Relaxed surfaces of Be2Ge5N8 (P21/m)

Miller indices refer to the conventional cell with roughly a = 10.5 Å, b = 6.1 Å, c = 5.0 Å, beta = 90.6°. A slab's termination, or an adsorbate's site, needn't be the most stable one. Unless it was free, the lattice is the bulk crystal's, which may come from another functional.

A (100) slab (4 Be, 10 Ge and 16 N atoms), relaxed in PBEsol:
30
Lattice="4.9649 0 0 0 6.0664 0 0 0 22.7239" pbc="T T F"
N 3.504 4.55 6.975
N 3.48 1.517 7.084
Be 1.876 1.517 7.26
Be 1.901 4.55 7.256
N 1.177 0.014 7.738
N 1.177 3.02 7.738
Ge 4.228 3.043 7.747
Ge 4.228 6.056 7.747
Ge 1.797 0.011 9.582
Ge 1.797 3.022 9.582
N 3.635 3.086 9.562
N 3.635 6.014 9.562
N 1.105 4.55 10.333
N 1.229 1.517 10.452
Ge 4.234 4.55 10.504
Ge 0.731 1.517 12.22
N 3.736 4.55 12.272
N 3.86 1.517 12.391
Ge 3.168 3.044 13.141
Ge 3.168 6.056 13.141
N 1.33 0.053 13.162
N 1.33 2.98 13.162
Ge 0.737 0.01 14.977
Ge 0.737 3.023 14.977
N 3.788 3.047 14.986
N 3.788 6.053 14.986
Be 3.064 1.517 15.468
Be 3.089 4.55 15.464
N 1.485 4.55 15.64
N 1.461 1.517 15.749
